Relaxed structures from a DFT study of Sb on Si's site next to interstitial F in SiGe (F-43m)

They can include metastable forms and reference structures, such as a clean host or a free molecule. Learned potentials proposed many of the starting structures, and made any amorphous part.

A periodic cell (FGe128SbSi127), relaxed in r2SCAN:
257
Lattice="-11.0934 11.0934 11.0934 11.0934 -11.0934 11.0934 11.0934 11.0934 -11.0934" pbc="T T T"
Si 9.709 9.707 -9.705
Si 6.955 9.688 -6.933
Si 12.48 9.704 -6.935
Ge 5.579 8.288 -5.55
Ge 11.096 8.317 -5.549
Ge 8.328 11.089 -5.549
Ge 5.57 13.863 -5.543
Si 9.708 4.157 -4.158
Si 15.254 4.161 -4.161
Si 6.95 6.914 -4.159
Si 12.481 6.933 -4.162
Si 9.712 9.705 -4.162
Si 6.948 12.472 -4.152
Si 4.217 9.651 -4.14
Si 4.211 15.232 -4.114
Ge 8.319 2.772 -2.773
Ge 13.867 2.775 -2.775
Ge 5.545 5.54 -2.78
Ge 11.094 5.548 -2.775
Ge 2.785 8.299 -2.762
Ge 8.326 8.316 -2.777
Ge 5.569 11.081 -2.761
Ge 2.846 13.85 -2.695
Si 9.701 1.384 -1.384
Si 15.255 1.389 -1.39
Si 6.921 4.155 -1.397
Si 12.48 4.161 -1.39
Si 4.168 6.918 -1.378
Si 9.708 6.935 -1.391
Si 6.949 9.696 -1.377
Si 1.389 15.24 -1.383
Si 1.407 9.654 -1.334
Si 4.216 12.459 -1.332
Ge 11.091 8.37 -0.05
Ge 2.769 0.003 0.003
Ge 19.416 0.003 0.002
Ge 0 2.771 -0.002
Ge 5.495 2.773 -0.048
Ge 11.085 2.784 -0.003
Ge 16.67 2.774 -0.031
Ge 2.768 5.54 0.002
Ge 8.308 5.545 -0.016
Ge 13.87 5.553 -0.015
Ge -0.002 8.292 0.028
Ge 5.55 8.315 0.005
Ge 2.785 11.082 0.021
Ge 8.326 11.097 0.004
Ge 0.003 13.86 0.007
Ge 5.578 13.87 0.031
Ge 2.772 16.638 -0.002
Si 6.842 1.358 1.307
Si 15.301 4.173 1.342
Si 12.499 7.012 1.308
Si 9.706 -1.383 1.388
Si 1.385 1.388 1.389
Si 12.468 1.358 1.356
Si 18.034 1.389 1.385
Si 9.665 4.144 1.379
Si -1.384 4.159 1.385
Si 4.153 4.157 1.383
Si 1.387 6.918 1.402
Si 6.932 6.929 1.391
Si -1.386 9.707 1.387
Si 4.168 9.698 1.401
Si 9.708 9.71 1.385
Si 1.392 12.476 1.393
Si 6.95 12.479 1.405
Si 4.162 15.255 1.389
Si 1.379 18.022 1.382
Ge 14.018 2.646 2.645
Ge 11.014 5.697 2.623
Ge 8.209 2.73 2.685
Ge 8.319 -2.769 2.777
Ge 13.865 -2.771 2.775
Ge 0.001 -0.001 2.774
Ge 5.528 -0.014 2.768
Ge 11.09 -0.001 2.786
Ge 16.669 -0.026 2.767
Ge -2.768 2.771 2.772
Ge 2.772 2.771 2.774
Ge 0 5.538 2.782
Ge 5.536 5.546 2.774
Ge -2.769 8.322 2.775
Ge 2.768 8.317 2.779
Ge 8.308 8.335 2.775
Ge -0.001 11.094 2.775
Ge 5.545 11.1 2.78
Ge 2.775 13.869 2.775
Ge 0.001 16.633 2.77
Ge -2.761 19.401 2.769
Ge 2.762 19.403 2.769
Si 9.577 1.327 4.074
Sb 12.539 4.202 4.118
Si 9.705 -4.158 4.161
Si 6.915 -1.4 4.163
Si 12.482 -1.391 4.173
Si 15.305 1.34 4.181
Si -1.383 1.386 4.16
Si 4.159 1.384 4.159
Si -4.147 4.16 4.16
Si 1.389 4.158 4.162
Si 6.929 4.166 4.154
Si -1.384 6.934 4.161
Si 4.152 6.937 4.163
Si 9.665 6.941 4.176
Si -4.139 9.728 4.156
Si 1.383 9.71 4.162
Si 6.921 9.717 4.165
Si -1.382 12.488 4.158
Si 4.156 12.485 4.163
Si -4.16 15.252 4.158
Si 1.386 15.252 4.159
Si -1.379 18.018 4.159
Si 4.149 18.018 4.158
Ge 10.139 3.496 4.824
Ge 8.32 -5.544 5.546
Ge 5.53 -2.783 5.54
Ge 2.773 -0.001 5.544
Ge 0.001 2.777 5.542
Ge 5.542 2.779 5.541
Ge -2.768 5.548 5.548
Ge 2.772 5.545 5.548
Ge 0 8.321 5.548
Ge 11.085 8.323 5.536
Ge -5.516 8.351 5.546
Ge 5.495 8.367 5.547
Ge -2.761 11.106 5.547
Ge 2.752 11.114 5.547
Ge 8.319 11.093 5.548
Ge -5.546 13.866 5.545
Ge -0.003 13.874 5.546
Ge 5.547 13.868 5.547
Ge -2.764 16.629 5.544
Ge 2.769 16.635 5.546
Ge 11.096 -2.781 5.553
Ge 13.941 -0.08 5.563
Ge 8.298 -0.028 5.552
Ge 8.209 5.634 5.59
Ge 14.018 5.675 5.673
F 11.74 2.095 6.219
Si 6.933 -4.155 6.926
Si 12.485 -4.166 6.937
Si 4.159 -1.387 6.93
Si 9.715 -1.392 6.937
Si 1.389 1.397 6.923
Si 6.928 1.388 6.931
Si -1.383 4.16 6.934
Si 4.159 4.161 6.936
Si -4.153 6.935 6.93
Si 1.385 6.931 6.931
Si -6.932 9.71 6.931
Si -1.385 9.709 6.933
Si 4.127 9.737 6.936
Si 9.701 9.704 6.936
Si -4.159 12.481 6.932
Si 1.375 12.492 6.935
Si 6.934 12.481 6.933
Si 9.577 4.246 6.993
Si 6.842 7.012 6.961
Si 12.468 6.964 6.962
Si 12.688 1.173 7.146
Ge 5.553 -5.544 8.312
Ge 11.092 -5.548 8.319
Ge 2.774 -2.771 8.315
Ge 8.32 -2.772 8.319
Ge 0.001 0.019 8.301
Ge 5.544 0.003 8.317
Ge -2.765 2.775 8.324
Ge 2.773 2.776 8.32
Ge 8.298 2.767 8.348
Ge 0.001 5.546 8.321
Ge 11.09 5.534 8.321
Ge -5.518 5.552 8.346
Ge 5.528 5.552 8.334
Ge -8.318 8.337 8.337
Ge -2.771 8.318 8.316
Ge 2.769 8.317 8.317
Ge 8.309 8.328 8.327
Ge -5.548 11.094 8.318
Ge -0.002 11.096 8.322
Ge 5.545 11.095 8.319
Ge 11.091 11.091 8.317
Ge 11.104 -0.077 8.397
Si 6.954 -6.93 9.685
Si 12.476 -6.935 9.703
Si 4.169 -4.158 9.698
Si 9.707 -4.161 9.706
Si 1.391 -1.356 9.676
Si 6.933 -1.383 9.703
Si -1.381 1.388 9.708
Si 4.159 1.39 9.706
Si 9.715 1.383 9.712
Si -4.139 4.16 9.725
Si 1.386 4.161 9.709
Si 6.915 4.157 9.72
Si -6.933 6.933 9.711
Si -1.385 6.932 9.706
Si 4.147 6.932 9.717
Si 9.705 6.932 9.703
Si -9.712 9.715 9.716
Si -4.161 9.699 9.699
Si 1.381 9.697 9.698
Si 6.932 9.714 9.715
Si -6.966 12.477 9.676
Ge 8.324 -5.548 11.091
Ge 5.549 -2.771 11.091
Ge 2.774 0.005 11.091
Ge 8.32 0 11.092
Ge 0.002 2.775 11.096
Ge 5.53 2.78 11.102
Ge 8.319 5.543 11.088
Ge -2.761 5.55 11.105
Ge 2.762 5.55 11.103
Ge -5.547 8.32 11.096
Ge -0.007 8.322 11.093
Ge 5.547 8.317 11.093
Ge 11.086 8.321 11.091
Ge -2.785 11.086 11.085
Ge 2.776 11.076 11.076
Si 6.941 -4.155 12.475
Si 4.169 -1.378 12.478
Si 1.388 1.388 12.48
Si 6.933 1.393 12.475
Si -1.38 4.161 12.488
Si 4.149 4.162 12.488
Si 9.705 4.159 12.478
Si -4.158 6.935 12.483
Si 1.379 6.938 12.485
Si 6.936 6.93 12.478
Si -6.947 9.696 12.481
Si 4.161 9.703 12.48
Ge 5.562 -5.547 13.866
Ge 2.777 -2.758 13.86
Ge 0.001 0.002 13.865
Ge 5.553 0.008 13.864
Ge -2.764 2.776 13.877
Ge 2.769 2.774 13.872
Ge 8.32 2.774 13.864
Ge -5.547 5.548 13.868
Ge 0.001 5.55 13.873
Ge 5.547 5.545 13.865
Si 4.208 -4.115 15.24
Si 1.387 -1.383 15.252
Si -1.386 1.384 15.256
Si 4.161 1.388 15.252
Si -4.16 4.161 15.254
Si 1.385 4.161 15.255
Si 4.162 6.931 15.252
Ge 2.774 0.001 16.638
Ge -0.003 2.774 16.633
Ge 2.775 5.545 16.637
Si 1.374 1.385 18.015
Si -1.382 4.162 18.018
Si 4.156 4.157 18.021
Ge -2.761 2.772 19.401
Ge 2.752 2.773 19.392
Si -1.385 1.386 20.797

A periodic cell (FGe128SbSi127), relaxed in HSE06:
257
Lattice="-11.1025 11.1025 11.1025 11.1025 -11.1025 11.1025 11.1025 11.1025 -11.1025" pbc="T T T"
Ge 8.328 8.33 -8.327
Ge 13.877 8.326 -8.322
Ge 11.106 11.089 -8.34
Si 9.714 12.469 -6.961
Si 9.716 6.944 -6.942
Si 15.254 6.934 -6.927
Si 6.94 9.715 -6.938
Si 12.489 9.712 -6.938
Ge 8.327 5.561 -5.558
Ge 8.328 11.101 -5.552
Ge 13.87 5.551 -5.541
Ge 5.561 8.33 -5.54
Ge 11.102 8.327 -5.549
Si 4.163 4.167 -4.162
Si 9.713 4.176 -4.173
Si 15.265 4.164 -4.16
Si 6.945 6.942 -4.158
Si 12.485 6.94 -4.157
Si 9.714 9.714 -4.162
Si 6.935 12.487 -4.167
Si 4.163 15.268 -4.161
Ge 8.323 2.796 -2.793
Ge 13.88 2.779 -2.772
Ge 19.43 2.769 -2.766
Ge 5.551 5.556 -2.775
Ge 11.101 5.552 -2.773
Ge 2.78 8.329 -2.771
Ge 8.33 8.328 -2.771
Ge 13.871 8.326 -2.766
Ge 5.546 11.099 -2.779
Ge 8.327 13.867 -2.775
Si 4.151 1.4 -1.393
Si 9.721 1.44 -1.397
Si 15.284 1.405 -1.387
Si 6.937 4.169 -1.389
Si 12.496 4.171 -1.384
Si 4.165 6.943 -1.385
Si 9.716 6.939 -1.386
Si 6.936 9.715 -1.39
Si 12.487 9.713 -1.381
Si 4.151 12.479 -1.392
Si 9.715 12.482 -1.388
Si 6.911 15.235 -1.392
Ge 2.774 0.005 -0.001
Ge 13.904 0.037 0.013
Ge 19.431 -0.001 0.003
Ge 8.306 0.119 -0.011
Ge 0 2.778 0.001
Ge 5.533 2.794 -0.003
Ge 11.12 2.787 0.009
Ge 16.664 2.786 0.003
Ge 2.769 5.561 -0.001
Ge 8.331 5.551 -0.001
Ge 13.882 5.556 0.002
Ge 5.554 8.327 0.002
Ge 11.1 8.326 0.002
Ge 2.769 11.097 0.001
Ge 8.322 11.1 0.001
Ge 0 13.878 0
Ge 5.528 13.858 0.005
Ge 2.772 16.65 0.001
Si 4.154 -1.382 1.394
Si 15.271 -1.384 1.392
Si 1.387 1.389 1.385
Si 6.92 1.439 1.403
Si 12.46 1.362 1.41
Si 18.043 1.389 1.389
Si -1.388 4.164 1.387
Si 4.154 4.176 1.384
Si 9.716 4.165 1.39
Si 15.259 4.157 1.389
Si 1.385 6.945 1.387
Si 6.947 6.94 1.383
Si 12.487 6.938 1.387
Si 4.164 9.716 1.387
Si 9.712 9.714 1.387
Si 1.382 12.485 1.388
Si 6.937 12.487 1.391
Si -1.385 15.271 1.385
Si 4.147 15.255 1.393
Si 1.389 18.041 1.389
Ge 11.009 -0.084 2.692
Ge 13.904 -2.763 2.813
Ge 5.559 0 2.776
Ge 16.656 0.004 2.78
Ge -2.774 2.775 2.774
Ge 2.78 2.773 2.771
Ge 8.335 2.785 2.793
Ge 13.866 2.765 2.77
Ge 5.563 5.55 2.765
Ge 16.648 5.547 2.772
Ge 0.003 5.551 2.772
Ge 11.104 5.551 2.778
Ge 2.779 8.328 2.773
Ge 8.33 8.326 2.776
Ge 13.871 8.328 2.77
Ge -0.004 11.1 2.775
Ge 5.55 11.1 2.779
Ge 11.098 11.102 2.773
Ge 2.765 13.869 2.779
Ge 8.321 13.859 2.8
Ge 5.522 16.635 2.791
Ge 0.001 16.655 2.777
Ge 8.306 -2.787 2.895
Si 12.46 -1.365 4.138
Si 9.733 1.364 4.14
Si 4.184 6.942 4.145
Si 9.721 -4.173 4.216
Si 15.284 -4.163 4.181
Si 6.92 -1.373 4.215
Si 4.168 1.387 4.162
Si 15.259 1.388 4.164
Si 1.392 4.16 4.155
Si 6.945 4.171 4.169
Si 12.489 4.157 4.164
Si 18.037 4.16 4.16
Si -1.388 6.939 4.155
Si 9.717 6.939 4.164
Si 15.253 6.935 4.152
Si 1.392 9.717 4.16
Si 6.945 9.715 4.162
Si 12.485 9.715 4.158
Si -1.386 12.504 4.152
Si 4.162 12.49 4.166
Si 9.717 12.479 4.177
Si -4.162 15.271 4.16
Si 1.386 15.266 4.166
Si 6.931 15.262 4.173
Ge 2.78 -0.004 5.549
Ge 13.866 -0.005 5.541
Ge 0.007 2.741 5.517
Ge 5.559 2.774 5.55
Ge 11.095 2.765 5.541
Ge 2.807 5.544 5.521
Ge 13.875 5.548 5.55
Ge -2.776 5.552 5.54
Ge 0.001 8.326 5.541
Ge 5.561 8.326 5.545
Ge -2.781 11.127 5.532
Ge 8.323 -5.568 5.571
Ge 13.88 -5.547 5.555
Ge 5.533 -2.779 5.57
Ge 11.12 -2.767 5.562
Ge 8.335 0.018 5.561
Ge 16.65 2.775 5.551
Ge 8.33 5.555 5.556
Ge 11.102 8.327 5.551
Ge 2.775 11.104 5.554
Ge 8.328 11.096 5.56
Ge -0.001 13.881 5.553
Ge 5.55 13.873 5.559
Si 6.937 -4.164 6.945
Si 12.496 -4.16 6.947
Si 9.716 -1.385 6.941
Si 15.259 -1.386 6.933
Si 1.392 1.379 6.936
Si 6.945 1.393 6.947
Si 12.489 1.388 6.933
Si -1.399 4.11 6.886
Si 4.174 4.161 6.936
Si 9.717 4.158 6.934
Si -4.192 6.934 6.909
Si 1.433 6.944 6.894
Si 6.945 6.942 6.941
Si 12.489 6.937 6.938
Si -1.375 9.75 6.905
Si 4.176 9.716 6.928
Si 9.717 9.712 6.944
Si -4.172 12.499 6.935
Si 1.388 12.493 6.943
Si 6.941 12.487 6.944
Si 9.713 -6.949 6.952
Si 4.154 -1.391 6.952
Ge 0.132 5.403 8.178
Ge -2.883 8.446 8.223
Ge 13.87 -8.317 8.327
Ge 5.551 -5.551 8.331
Ge 11.101 -5.549 8.328
Ge 8.331 -2.777 8.327
Ge 0.003 -0.004 8.326
Ge 5.563 -0.011 8.325
Ge 11.104 0.002 8.327
Ge 2.807 2.746 8.32
Ge 8.33 2.78 8.331
Ge 13.875 2.774 8.324
Ge 5.56 5.549 8.325
Ge 11.102 5.547 8.323
Ge -5.559 5.559 8.335
Ge 2.8 8.323 8.316
Ge 8.329 8.327 8.331
Ge 13.874 8.327 8.323
Ge -5.581 11.117 8.308
Ge -0.004 11.114 8.34
Ge 5.554 11.102 8.33
Si 9.716 -9.718 9.72
Si 6.945 -6.934 9.717
Si 12.485 -6.932 9.716
Si 4.165 -4.161 9.718
Si 9.716 -4.162 9.715
Si 6.947 -1.393 9.716
Si 12.487 -1.389 9.714
Si 4.184 1.369 9.717
Si 9.717 1.389 9.715
Si 1.433 4.118 9.72
Si 6.945 4.165 9.718
Si 12.489 4.162 9.713
Si -6.948 6.948 9.724
Sb -1.329 6.913 9.688
Si 4.178 6.938 9.714
Si 9.717 6.936 9.711
Si -9.714 9.716 9.715
Si 6.942 9.716 9.717
Si -4.198 9.787 9.737
Si 1.459 9.758 9.692
Ge 8.33 -5.547 11.103
Ge 5.553 -2.774 11.103
Ge 11.1 -2.773 11.102
Ge 2.778 -0.003 11.103
Ge 8.33 0 11.102
Ge 0.002 2.765 11.101
Ge 5.561 2.77 11.102
Ge 2.8 5.54 11.099
Ge 8.329 5.556 11.103
Ge -5.564 8.336 11.111
Ge 5.556 8.331 11.107
Ge 11.105 8.322 11.097
Ge -2.883 5.447 11.222
Ge 0.196 8.433 11.208
F -2.599 8.5 11.276
Si -1.574 9.582 12.358
Si 6.936 -4.166 12.49
Si 4.164 -1.389 12.491
Si 9.712 -1.389 12.49
Si 1.392 1.385 12.493
Si 6.945 1.386 12.491
Si -1.375 4.129 12.526
Si 4.176 4.153 12.492
Si 1.459 6.917 12.533
Si 6.942 6.941 12.492
Si 9.716 9.706 12.482
Si -4.198 6.961 12.563
Ge 8.322 -2.775 13.875
Ge 5.55 0.003 13.876
Ge 2.775 2.778 13.879
Ge 8.328 2.784 13.872
Ge -0.004 5.564 13.89
Ge 5.554 5.554 13.878
Si 6.937 -1.385 15.263
Si 4.162 1.39 15.266
Si 1.388 4.168 15.269
Ge 5.528 -2.771 16.634
Ge 2.765 0.003 16.645
Ge 5.55 2.784 16.649
Ge -0.001 2.777 16.657
Si 4.147 -1.383 18.03
Si 1.387 1.391 18.042
Ge 0.001 0.001 19.431

A periodic cell (FGe128SbSi127), relaxed in DD-r2SCAN (7.7% exact exchange):
257
Lattice="-11.0769 11.0769 11.0769 11.0769 -11.0769 11.0769 11.0769 11.0769 -11.0769" pbc="T T T"
Ge 8.308 8.31 -8.308
Ge 13.844 8.306 -8.303
Ge 11.08 11.063 -8.321
Si 9.693 6.928 -6.926
Si 15.217 6.918 -6.91
Si 6.923 9.693 -6.922
Si 12.46 9.689 -6.922
Si 9.691 12.439 -6.945
Ge 8.307 5.548 -5.545
Ge 13.836 5.538 -5.528
Ge 5.548 8.31 -5.527
Ge 11.075 8.308 -5.536
Ge 8.308 11.075 -5.539
Si 4.152 4.157 -4.153
Si 9.69 4.166 -4.164
Si 15.229 4.155 -4.15
Si 9.691 9.691 -4.153
Si 6.918 12.458 -4.158
Si 4.153 15.233 -4.152
Si 6.928 6.925 -4.148
Si 12.455 6.924 -4.147
Ge 8.303 2.789 -2.786
Ge 13.847 2.773 -2.765
Ge 19.384 2.763 -2.76
Ge 5.537 5.543 -2.769
Ge 11.074 5.539 -2.766
Ge 2.772 8.31 -2.765
Ge 8.31 8.308 -2.765
Ge 13.838 8.306 -2.76
Ge 5.532 11.073 -2.773
Ge 11.079 11.073 -2.77
Ge 8.307 13.835 -2.769
Si 4.14 1.398 -1.389
Si 9.697 1.436 -1.394
Si 15.248 1.402 -1.384
Si 20.769 1.381 -1.38
Si 6.92 4.16 -1.385
Si 12.466 4.161 -1.381
Si 4.154 6.927 -1.383
Si 9.692 6.923 -1.383
Si 6.919 9.692 -1.387
Si 12.458 9.691 -1.378
Si 4.14 12.45 -1.389
Si 9.692 12.453 -1.385
Si 6.894 15.2 -1.389
Ge 2.767 0.005 -0.001
Ge 13.872 0.037 0.013
Ge 19.385 -0.001 0.003
Ge 8.285 0.12 -0.011
Ge -0.001 2.771 0.001
Ge 5.519 2.788 -0.003
Ge 11.093 2.78 0.009
Ge 16.625 2.78 0.003
Ge 2.761 5.548 -0.001
Ge 8.311 5.538 -0.001
Ge 13.849 5.543 0.002
Ge 5.54 8.308 0.001
Ge 11.073 8.307 0.002
Ge 2.762 11.071 0.001
Ge 8.302 11.074 0
Ge -0.001 13.846 0
Ge 5.514 13.826 0.005
Ge 2.765 16.612 0.001
Si 4.145 -1.379 1.39
Si 15.235 -1.381 1.389
Si 1.383 1.385 1.382
Si 6.903 1.436 1.399
Si 12.43 1.359 1.406
Si 18 1.385 1.385
Si 15.223 4.148 1.386
Si 4.143 4.167 1.381
Si 9.693 4.155 1.387
Si 1.381 6.929 1.383
Si 6.93 6.924 1.38
Si 12.458 6.922 1.384
Si 4.154 9.693 1.383
Si 9.689 9.691 1.383
Si 1.378 12.456 1.385
Si 6.92 12.458 1.387
Si -1.383 15.236 1.382
Si 4.136 15.219 1.39
Si 1.385 18 1.386
Ge 10.984 -0.081 2.688
Ge 13.872 -2.757 2.806
Ge 5.546 0.001 2.77
Ge 16.617 0.004 2.774
Ge -2.769 2.768 2.767
Ge 2.773 2.766 2.765
Ge 8.314 2.779 2.786
Ge 13.833 2.758 2.764
Ge 0.002 5.538 2.765
Ge 5.549 5.537 2.758
Ge 11.078 5.538 2.772
Ge 16.609 5.535 2.766
Ge 2.771 8.308 2.767
Ge 8.31 8.307 2.769
Ge 13.839 8.308 2.763
Ge -0.005 11.074 2.769
Ge 5.536 11.075 2.773
Ge 11.072 11.076 2.767
Ge 2.757 13.837 2.772
Ge 8.301 13.827 2.794
Ge 0 16.617 2.77
Ge 5.506 16.594 2.787
Ge 8.285 -2.781 2.889
Si 12.43 -1.363 4.129
Si 9.709 1.361 4.131
Si 1.388 4.15 4.145
Si -1.385 6.923 4.146
Si 4.173 6.925 4.135
Si 15.217 6.919 4.143
Si 12.455 9.692 4.149
Si -1.383 12.475 4.143
Si 9.697 -4.163 4.206
Si 15.248 -4.153 4.171
Si 6.903 -1.37 4.205
Si 4.158 1.383 4.153
Si 15.223 1.384 4.154
Si 12.459 4.148 4.154
Si 17.995 4.15 4.15
Si 6.928 4.161 4.159
Si 9.694 6.923 4.155
Si 1.388 9.695 4.151
Si 6.928 9.692 4.152
Si 4.152 12.461 4.156
Si 9.693 12.45 4.167
Si 1.382 15.231 4.157
Si 6.914 15.226 4.164
Ge 13.847 -5.534 5.542
Ge 11.093 -2.761 5.549
Ge 2.773 -0.005 5.536
Ge 8.314 0.017 5.548
Ge 13.833 -0.006 5.528
Ge 0.006 2.734 5.504
Ge 5.546 2.767 5.537
Ge 11.069 2.759 5.529
Ge 16.61 2.769 5.538
Ge -2.77 5.539 5.528
Ge 2.8 5.531 5.508
Ge 8.31 5.542 5.543
Ge 13.842 5.536 5.537
Ge 0.001 8.306 5.528
Ge 5.548 8.307 5.532
Ge 11.076 8.308 5.539
Ge -2.776 11.101 5.519
Ge 2.768 11.078 5.541
Ge 8.308 11.07 5.547
Ge -0.002 13.849 5.54
Ge 5.536 13.84 5.547
Ge 8.303 -5.556 5.559
Ge 5.519 -2.772 5.558
Si 9.69 -6.933 6.936
Si 6.92 -4.155 6.929
Si 12.466 -4.15 6.931
Si 4.143 -1.388 6.936
Si 9.693 -1.382 6.925
Si 15.223 -1.383 6.917
Si 1.388 1.375 6.919
Si 6.928 1.39 6.931
Si 12.459 1.385 6.917
Si -1.396 4.1 6.869
Si 9.694 4.149 6.918
Si 4.164 4.151 6.92
Si -4.183 6.919 6.893
Si 1.429 6.928 6.877
Si 6.928 6.926 6.925
Si 12.459 6.921 6.922
Si -1.373 9.728 6.889
Si 4.166 9.693 6.912
Si 9.694 9.689 6.928
Si -4.163 12.471 6.919
Si 1.384 12.464 6.927
Si 6.924 12.458 6.928
Ge 0.132 5.389 8.158
Ge -2.878 8.428 8.203
Ge 13.836 -8.298 8.308
Ge 5.537 -5.538 8.312
Ge 11.074 -5.536 8.308
Ge 8.311 -2.77 8.307
Ge 5.549 -0.011 8.306
Ge 11.078 0.002 8.308
Ge 2.8 2.738 8.301
Ge 8.31 2.774 8.312
Ge 13.842 2.768 8.305
Ge -5.547 5.547 8.316
Ge 5.546 5.536 8.306
Ge 11.075 5.534 8.304
Ge 2.793 8.304 8.295
Ge 8.309 8.308 8.312
Ge 13.841 8.308 8.304
Ge -5.571 11.094 8.287
Ge -0.005 11.088 8.321
Ge 5.54 11.076 8.311
Si 6.928 -6.918 9.695
Si 12.455 -6.916 9.693
Si 4.154 -4.152 9.696
Si 9.692 -4.152 9.693
Si 6.93 -1.39 9.694
Si 12.458 -1.386 9.692
Si 4.173 1.365 9.695
Si 9.694 1.385 9.693
Si 1.429 4.108 9.697
Si 6.928 4.155 9.696
Si 12.459 4.152 9.691
Si -6.931 6.933 9.702
Sb -1.326 6.896 9.666
Si 4.168 6.922 9.691
Si 9.694 6.92 9.689
Si -9.692 9.693 9.692
Si 1.456 9.735 9.67
Si 6.925 9.693 9.694
Si -4.193 9.768 9.711
Ge 8.31 -5.534 11.078
Ge 5.54 -2.768 11.077
Ge 11.073 -2.767 11.076
Ge 2.771 -0.003 11.078
Ge 8.31 0 11.076
Ge 0.001 2.759 11.076
Ge 5.548 2.763 11.076
Ge 2.793 5.526 11.073
Ge 8.309 5.543 11.077
Ge -5.551 8.317 11.086
Ge 5.542 8.312 11.081
Ge 11.078 8.302 11.072
Ge -2.878 5.434 11.197
Ge 0.2 8.413 11.183
F -2.584 8.481 11.251
Si -1.57 9.559 12.329
Si 9.691 -6.922 12.461
Si 6.919 -4.157 12.462
Si 4.154 -1.386 12.463
Si 9.689 -1.386 12.461
Si 1.388 1.381 12.464
Si 6.928 1.382 12.462
Si -1.373 4.12 12.497
Si 4.166 4.142 12.463
Si -4.193 6.942 12.537
Si 1.456 6.9 12.505
Si 6.925 6.925 12.463
Si 9.692 9.684 12.453
Ge 8.302 -2.769 13.843
Ge 5.536 0.003 13.844
Ge 2.768 2.772 13.847
Ge 8.308 2.778 13.839
Ge 5.54 5.541 13.846
Ge -0.005 5.551 13.858
Si 6.92 -1.382 15.227
Si 4.152 1.387 15.23
Si 1.384 4.158 15.233
Si 6.924 4.159 15.227
Ge 5.514 -2.764 16.595
Ge 2.757 0.003 16.606
Ge -0.002 2.771 16.618
Ge 5.536 2.778 16.61
Si 4.136 -1.38 17.988
Si 1.382 1.387 18
Ge 0 0.001 19.386
